Relaxed structures: R-3m MoB2(10-11) on P21/m Zn3Mo2O9(001)

5 cells of MoB2(10-11) on 2 of Zn3Mo2O9(001), with [3-52-1] along [1-10]; the film is strained by +2.6% and +1.0% in the plane and −0.6% along its normal. The learned potential PET-MAD placed the film on the substrate, for up to three pairs of terminations. DFT then relaxed up to 6 Å on each side of the interface, with the rest of the substrate held and the rest of the film rigid, and the same atoms of each slab alone.

The interface (B100Mo74O108Zn36), relaxed in r2SCAN+rVV10:
318
Lattice="7.0909 7.7214 0 -7.0909 7.7214 0 0 0 50.4" pbc="T T F"
O 1.774 5.267 7.61
O 1.774 12.989 7.61
O -1.781 9.526 7.672
O 5.31 9.526 7.672
O -1.771 4.227 9.114
O -1.771 11.948 9.114
Mo -1.774 2.444 9.229
Mo 1.773 5.644 9.248
Mo -1.774 10.166 9.229
Mo 1.773 13.365 9.248
O -3.783 6.542 9.655
O 0.24 6.542 9.655
O 3.308 6.542 9.655
O 0.24 14.264 9.655
Zn -1.774 5.953 9.825
Zn 5.317 5.953 9.825
O -0.256 1.854 10.046
O -0.256 9.576 10.046
O -3.289 9.577 10.052
O 3.802 9.577 10.052
O 1.773 4.128 10.186
O 1.773 11.849 10.186
Zn 1.772 2.271 10.29
Zn 1.772 9.992 10.29
Zn -0.015 0.112 11.355
O -1.773 7.033 11.42
O 5.318 7.033 11.42
Zn -3.534 7.827 11.356
Zn -0.015 7.834 11.355
Zn 3.556 7.827 11.356
O -5.317 8.544 11.549
O 1.773 8.544 11.549
O -1.775 3.938 12.618
O -1.775 11.659 12.618
O -3.89 6.163 12.923
O 0.345 6.164 12.925
O 3.201 6.163 12.923
O 0.345 13.886 12.925
Zn -1.774 5.869 12.984
Zn 5.317 5.869 12.984
O -0.343 1.477 13.105
O -3.202 9.194 13.11
O -0.343 9.199 13.105
O 3.889 9.194 13.11
Zn -5.318 9.476 13.25
Zn 1.773 9.476 13.25
O 1.773 3.695 13.383
O 1.773 11.416 13.383
Mo -1.773 2.427 13.54
Mo -1.773 10.148 13.54
Mo 1.773 5.429 13.676
Mo 1.773 13.15 13.676
O -1.773 5.999 14.91
O 5.318 5.999 14.91
O -5.318 8.886 15.066
O 1.773 8.886 15.066
O -1.773 2.796 15.258
O -1.773 10.517 15.258
O 1.773 5.683 15.414
O 1.773 13.404 15.414
Mo -1.773 6.253 16.648
Mo 5.318 6.253 16.648
Mo -5.318 9.255 16.785
Mo 1.773 9.255 16.785
O -1.773 7.987 16.942
O 5.318 7.987 16.942
Zn -1.773 2.194 17.115
Zn -1.773 9.915 17.115
O 0.34 2.492 17.225
O -3.886 10.214 17.225
O 0.34 10.214 17.225
O 3.205 10.214 17.225
O -3.205 5.502 17.39
O -0.341 5.502 17.39
O 3.886 5.502 17.39
Zn -5.318 5.821 17.35
Zn 1.773 5.821 17.35
O -0.341 13.223 17.39
O -5.318 7.744 17.693
O 1.773 7.744 17.693
O -1.773 3.13 18.825
O -1.773 10.852 18.825
Zn -3.545 3.894 18.871
Zn 0 3.894 18.871
Zn 3.545 3.894 18.871
O 1.773 4.658 18.918
Zn 0 11.615 18.871
O 1.773 12.379 18.918
O -1.773 7.765 20.05
O 5.318 7.765 20.05
Zn -1.773 1.967 20.392
O 0.341 2.286 20.353
Zn -1.773 9.688 20.392
O -3.886 10.008 20.353
O 0.341 10.008 20.353
O 3.205 10.008 20.353
O -3.205 5.296 20.518
O -0.34 5.296 20.518
O 3.886 5.296 20.518
O -0.34 13.017 20.518
Zn 1.773 5.594 20.627
Zn 1.773 13.316 20.627
O -5.318 7.522 20.801
O 1.773 7.522 20.801
Mo -1.773 6.254 20.958
Mo 5.318 6.254 20.958
Mo -5.318 9.256 21.095
Mo 1.773 9.256 21.095
O -1.773 2.105 22.328
O -1.773 9.826 22.328
O 1.773 4.992 22.485
O 1.773 12.713 22.485
O -1.773 6.623 22.676
O 5.318 6.623 22.676
O -5.318 9.51 22.833
O 1.773 9.51 22.833
Mo -1.773 2.359 24.066
Mo -1.773 10.081 24.066
Mo 1.773 5.361 24.203
Mo 1.773 13.082 24.203
O -1.721 4.088 24.358
Zn -1.806 6.019 24.532
Zn 5.337 6.047 24.532
O 0.344 6.388 24.45
O -1.831 11.805 24.474
O -3.899 6.33 24.648
O 3.201 6.329 24.646
O -3.275 9.261 24.572
O 0.329 14.043 24.589
O -0.338 1.511 24.664
Zn 1.679 1.926 24.816
O -0.348 9.316 24.815
O 3.855 9.354 24.798
Zn 1.736 9.627 24.83
O 1.793 3.831 25.081
O 1.787 11.545 25.062
Zn 7.029 7.73 26.139
Zn 3.609 7.77 26.127
Zn -3.408 8.088 26.137
O -1.718 6.95 26.224
O 5.318 7.021 26.224
Zn 0.133 7.493 26.229
O -5.443 8.465 26.431
O 1.828 8.454 26.52
O -0.614 3.042 26.877
O 0.741 5.625 26.91
O -0.09 12.498 26.925
O -2.546 10.175 27.034
Zn -1.921 12.019 27.186
O -4.29 5.278 27.439
O 3.523 5.255 27.568
O 4.034 9.975 27.836
Zn -2.475 6.204 27.898
O -3.341 7.937 28.114
Mo 1.228 12.626 28.105
Mo 1.867 5.133 28.154
Mo -1.531 3.008 28.308
Zn -5.214 8.356 28.433
Zn 2.322 9.118 28.402
O 1.392 10.884 28.726
Mo -2.199 9.509 28.776
O 0.745 14.302 28.804
O -1.673 4.78 28.887
O 1.298 3.604 29.061
O -1.421 11.222 29.066
O 1.326 6.554 29.247
O -0.919 8.301 29.218
O -0.626 1.787 29.351
B -3.525 9.624 30.476
Mo 1.268 1.968 30.635
B 3.59 8.073 30.63
B 3.569 5.002 30.747
Mo -5.691 6.559 30.732
Mo 1.39 8.037 30.695
Mo 1.386 4.984 30.755
B -3.497 6.549 30.756
Mo 1.416 11.115 30.763
B 3.634 11.124 30.832
Mo -1.859 11.2 31.093
Mo -1.85 4.977 31.151
Mo 5.221 6.545 31.199
Mo -1.828 8.03 31.155
Mo 5.267 9.601 31.162
B 3.027 3.422 31.34
B -4.084 4.974 31.269
B -4.102 8.114 31.292
B 3.01 9.58 31.317
B 3.033 6.555 31.368
B -0.112 0.348 31.607
B -0.168 6.512 31.642
B -0.074 9.627 31.616
B -0.156 12.703 31.564
B -0.162 3.484 31.652
B -0.035 1.903 32.518
B -0.066 5.002 32.54
B -0.035 8.082 32.514
B -0.045 11.177 32.485
B -0.006 14.242 32.485
B -3.208 4.991 32.985
B 3.89 6.54 33.003
B -3.228 8.093 32.971
B 3.863 9.614 33.015
B -3.22 11.173 32.984
Mo 1.647 3.443 33.248
Mo -5.452 8.101 33.225
Mo 1.637 12.707 33.224
Mo 1.636 6.556 33.251
Mo 1.642 9.622 33.257
Mo -1.514 3.448 33.605
Mo -1.526 6.535 33.607
Mo 5.577 8.074 33.593
Mo -1.507 9.626 33.581
Mo -1.51 12.712 33.597
B 3.361 4.989 33.904
B -3.736 6.538 33.893
B 3.357 8.079 33.908
B -3.736 9.627 33.887
B 3.359 11.165 33.898
B 0.2 14.258 34.249
B 0.193 1.904 34.259
B 0.199 4.998 34.273
B 0.189 8.085 34.262
B 0.187 11.172 34.254
B 0.258 0.36 35.116
B 0.253 3.446 35.125
B 0.253 6.54 35.126
B 0.248 9.626 35.121
B 0.261 12.715 35.115
B -2.891 3.455 35.524
B 4.2 4.999 35.524
B -2.891 6.544 35.524
B 4.2 8.088 35.524
B -2.891 9.632 35.524
Mo 1.979 4.985 35.789
Mo -5.112 6.529 35.789
Mo 1.979 8.074 35.789
Mo -5.112 9.618 35.789
Mo 1.979 11.162 35.789
Mo -1.192 1.911 36.184
Mo -1.192 5 36.184
Mo 5.899 6.544 36.184
Mo -1.192 8.088 36.184
Mo -1.192 11.177 36.184
B -3.412 4.982 36.447
B 3.679 6.526 36.447
B -3.412 8.07 36.447
B 3.679 9.615 36.447
B -3.412 11.159 36.447
B 0.526 3.449 36.842
B 0.526 6.538 36.842
B -6.565 8.082 36.842
B 0.526 9.627 36.842
B 0.526 12.715 36.842
B 0.587 1.905 37.697
B 0.587 4.993 37.697
B 0.587 8.082 37.697
B 0.587 11.17 37.697
B 0.587 14.259 37.697
B -2.563 4.993 38.096
B 4.528 6.537 38.096
B -2.563 8.081 38.096
B 4.528 9.626 38.096
B -2.563 11.17 38.096
Mo 2.305 3.447 38.376
Mo 2.305 6.535 38.376
Mo -4.786 8.08 38.376
Mo 2.305 9.624 38.376
Mo 2.305 12.712 38.376
Mo -0.866 3.45 38.724
Mo -0.866 6.539 38.724
Mo 6.225 8.083 38.724
Mo -0.866 9.627 38.724
Mo -0.866 12.716 38.724
B -3.079 3.446 39.002
B 4.012 4.99 39.002
B -3.079 6.534 39.002
B 4.012 8.079 39.002
B -3.079 9.623 39.002
B 0.849 1.905 39.412
B 0.849 4.994 39.412
B 0.849 8.082 39.412
B 0.849 11.171 39.412
B 0.849 14.259 39.412
B 0.904 3.449 40.279
B 0.904 6.538 40.279
B -6.187 8.082 40.279
B 0.904 9.626 40.279
B 0.904 12.715 40.279
B -2.231 3.448 40.745
B -2.231 6.536 40.745
B 4.86 8.081 40.745
B -2.231 9.625 40.745
B -2.231 12.714 40.745
Mo 2.566 4.992 40.918
Mo -4.525 6.537 40.918
Mo 2.566 8.081 40.918
Mo -4.525 9.625 40.918
Mo 2.566 11.17 40.918
Mo -0.533 1.904 41.184
B -2.853 4.99 41.235
Mo -0.533 4.993 41.184
B 4.238 6.534 41.235
B -2.853 8.078 41.235
Mo -0.533 8.082 41.184
B 4.238 9.623 41.235
B -2.853 11.167 41.235
Mo -0.533 11.17 41.184
Mo -0.533 14.259 41.184
B 1.068 3.448 42.138
B 1.068 6.537 42.138
B -6.023 8.081 42.138
B 1.068 9.625 42.138
B 1.068 12.714 42.138
B 1.109 1.904 42.642
B 1.109 4.993 42.642
B -5.982 6.537 42.642
B 1.109 8.082 42.642
B 1.109 11.17 42.642
